Relaxed structures from a DFT study of an O vacancy near the interface of Al2O3 on As-terminated In0.5Ga0.5As(001)

They can include metastable forms and reference structures, such as a clean host or a free molecule. Learned potentials proposed many of the starting structures, and made any amorphous part.

A reaction's end (Al58As56Ga24H5In24O80, charge +1), relaxed in HSE06:
247
Lattice="11.849 0 0 0 11.7451 0 -0.5169 -0.4714 31.2563" pbc="T T T"
As 7.954 2.106 0.216
As 4.178 4.755 0.242
As 0.895 0.732 0.265
As 8.126 7.785 0.287
As 10.727 4.932 0.43
H 5.285 5.789 0.374
As 0.739 6.593 0.537
As 9.618 9.734 0.643
As 3.459 9.36 0.669
In -0.004 2.812 1.558
In 5.808 8.778 1.56
Ga 2.671 11.509 1.61
Ga 8.551 0.057 1.743
In 5.756 2.977 1.686
Ga 2.674 5.785 1.933
Ga 9.037 5.997 1.875
In 11.719 8.687 1.903
As 4.141 1.351 3.011
As 10.119 1.45 3.099
As 7.424 4.459 3.106
As 4.239 7.255 3.202
As 7.28 10.229 3.203
As 1.453 4.17 3.298
As 1.43 10.191 3.324
As 10.176 7.346 3.521
In 5.698 -0.02 4.639
Ga 8.734 2.888 4.577
In 11.626 -0.05 4.662
Ga 2.891 2.781 4.673
In 5.773 5.776 4.69
Ga 2.851 8.701 4.688
In 11.764 5.705 4.772
Ga 8.689 8.818 4.765
As 1.461 1.359 6.126
As 7.362 1.424 6.078
As 4.177 10.22 6.149
As 4.222 4.267 6.155
As 10.072 4.293 6.158
As 1.494 7.244 6.17
As 7.33 7.291 6.163
As 10.086 10.251 6.195
Ga 2.809 -0.084 7.621
Ga 8.72 -0.016 7.594
In -0.12 2.849 7.59
In 5.818 2.847 7.637
Ga 2.851 5.767 7.592
Ga 8.727 5.822 7.595
In 11.715 8.732 7.6
In 5.771 8.772 7.64
As 4.197 1.388 9.092
As 10.12 1.404 9.062
As 1.463 4.337 9.061
As 7.379 4.364 9.094
As 4.189 7.246 9.063
As 10.099 7.281 9.075
As 1.452 10.198 9.092
As 7.385 10.254 9.081
In -0.141 -0.059 10.536
Ga 2.841 2.891 10.525
Ga 8.785 2.897 10.505
In -0.163 5.783 10.514
Ga 2.822 8.696 10.519
Ga 8.751 8.785 10.542
In 5.813 -0.042 10.575
In 5.762 5.814 10.566
As 1.441 1.46 11.978
As 7.423 1.485 12.003
As 10.15 4.293 12.027
As 1.412 7.248 11.983
As 7.365 7.304 11.998
As 4.24 10.143 11.957
As 10.137 10.242 12.04
As 4.188 4.331 12.064
Ga 2.862 -0.068 13.272
Ga 8.734 5.79 13.378
Ga 8.815 0.063 13.459
In 5.878 2.936 13.536
Ga 2.729 5.779 13.465
In -0.129 8.726 13.487
In 5.816 8.752 13.543
In -0.1 2.876 13.571
As 4.236 1.315 14.761
As 1.508 10.315 14.791
As 10.029 7.229 14.871
As 4.061 7.278 14.896
As 7.474 10.342 14.883
As 7.399 4.519 15.029
As 10.176 1.441 15.114
As 1.447 4.341 15.116
Ga 3.004 2.74 16.32
Ga 2.883 8.94 16.302
Ga 8.851 8.871 16.321
In 5.747 -0.083 16.351
In -0.095 -0.223 16.482
Ga 8.771 3.04 16.466
In -0.26 5.873 16.46
In 5.579 5.875 16.466
As 0.8 8.059 17.506
As 6.632 8.069 17.545
H 8.525 0.407 17.745
As 1.989 0.873 17.704
As 4.721 3.733 17.673
As 7.417 1.449 17.772
As 10.713 9.557 17.929
As 4.769 9.736 17.89
As 10.04 4.586 18.217
H 0.502 1.59 18.966
H 1.13 7.776 18.956
Al 3.154 3.895 19.447
O -0.197 1.967 19.596
Al -0.123 3.759 19.819
O 1.496 4.556 19.786
O 6.874 5.871 19.819
Al 2.501 0.062 19.861
Al 8.63 5.662 19.927
Al 6.901 7.793 19.938
O 9.517 11.364 19.879
Al 7.464 1.676 20.216
O 6.873 9.536 20.281
O 4.219 0.333 20.391
Al 10.469 0.913 20.433
O 8.758 7.421 20.382
O 3.839 5.256 20.52
Al 5.49 10.735 20.537
O 9.166 2.145 20.619
Al 4.382 2.095 20.698
O 6.093 2.687 20.749
Al 8.213 10.605 20.658
O 6.938 0.109 20.879
Al 5.486 5.715 20.883
O 1.405 11.092 20.928
Al 2.161 5.849 21.015
O 5.462 7.469 21.151
O 2.586 7.556 21.406
O 8.789 4.848 21.535
O 11.228 3.746 21.562
O 0.383 6.331 21.571
Al 9.747 8.139 21.672
O 11.4 8.823 21.824
O 11.166 0.577 22.039
Al 9.366 3.223 22.015
Al 4.117 8.269 22.03
O 8.979 9.726 21.998
O 4.642 10.02 22.002
Al 0.454 10.447 22.25
O 6.272 5.031 22.372
Al 1.003 7.857 22.368
O 4.354 2.649 22.51
Al 6.168 3.221 22.496
O 2.076 4.853 22.53
Al 0.255 4.914 22.607
O 7.801 2.453 22.679
Al 7.941 5.703 22.865
Al 2.803 3.361 22.971
O 9.096 7.096 23.019
O 1.714 9.429 23.074
Al -0.268 1.801 23.212
O 1.303 2.567 23.319
Al 9.548 10.338 23.52
O 10.161 2.809 23.614
Al 4.715 10.944 23.597
O 4.022 7.695 23.73
O 5.875 0.705 23.775
O 11.222 10.556 23.87
Al 7.494 1.352 24.024
O 8.419 -0.174 24.051
O 1.15 7.263 24.064
O 3.519 0.504 24.162
O 6.086 3.161 24.333
O 8.379 4.711 24.314
O 11.442 5.073 24.279
O 6.961 6.704 24.448
O 6.003 9.932 24.403
Al 4.646 1.905 24.507
Al 2.429 8.584 24.552
O 3.236 3.269 24.723
Al 8.644 7.456 24.734
O 8.804 9.203 24.697
O 0.119 1.236 24.843
Al 9.997 4.124 24.848
O 3.656 9.939 24.85
Al 5.22 7.081 24.854
Al 6.658 4.724 25.067
Al 7.537 10.356 25.06
Al 1.522 2.321 25.241
O 4.983 5.396 25.324
Al 0.744 6.076 25.311
Al -0.169 -0.369 25.36
Al 2.955 -0.329 25.701
O 7.87 1.588 25.796
Al 3.527 4.573 25.924
O 2.375 5.833 25.964
O 9.522 6.824 26.033
Al 5.164 9.767 26.029
O 1.301 10.687 25.959
O 2.439 1.256 26.33
O 4.92 1.949 26.307
O 0.916 3.568 26.273
O 5.207 8.02 26.346
O 2.145 8.377 26.312
O 9.849 3.354 26.421
O 10.334 0.041 26.469
Al 9.468 1.602 26.638
Al 6.544 2.361 26.718
O 6.835 4.12 26.712
O 6.946 10.169 26.667
O 0.232 6.671 26.9
O 4.324 11.06 26.905
Al 10.533 7.488 27.286
O 11.079 9.201 27.253
Al 1.076 9.499 27.356
O 3.421 3.794 27.53
Al 2.061 6.927 27.491
Al 3.458 1.978 27.597
Al 1.063 3.595 28.008
Al 10.582 10.78 27.976
Al 5.137 7.56 28.089
Al 9.65 3.669 28.281
Al 6.728 4.826 28.335
O 3.765 6.467 28.259
Al 7.62 9.958 28.302
O 9.332 1.898 28.386
O 6.866 1.985 28.377
O 8.384 8.421 28.38
O 0.41 11.054 28.409
O 6.543 6.556 28.459
O 1.806 2.065 28.657
O 11.3 4.043 28.692
O 1.612 5.237 28.741
O 1.733 8.403 28.665
O 8.984 11.088 28.653
Al 4.704 11.178 28.673
O 8.431 4.873 28.766
O 4.654 9.111 28.798
O 4.429 1.289 28.94
O 10.311 6.713 28.884
Al 3.553 4.853 29.029
Al 8.414 6.827 29.135
O 6.498 11.13 29.061
Al 7.943 0.772 29.194
O 5.401 4.055 29.19
O 2.93 10.998 29.208
Al 1.496 0.4 29.377
Al -0.162 5.645 29.436
Al 3.007 9.238 29.602
Al 5.666 2.325 29.675
H 9.527 9.453 30.468
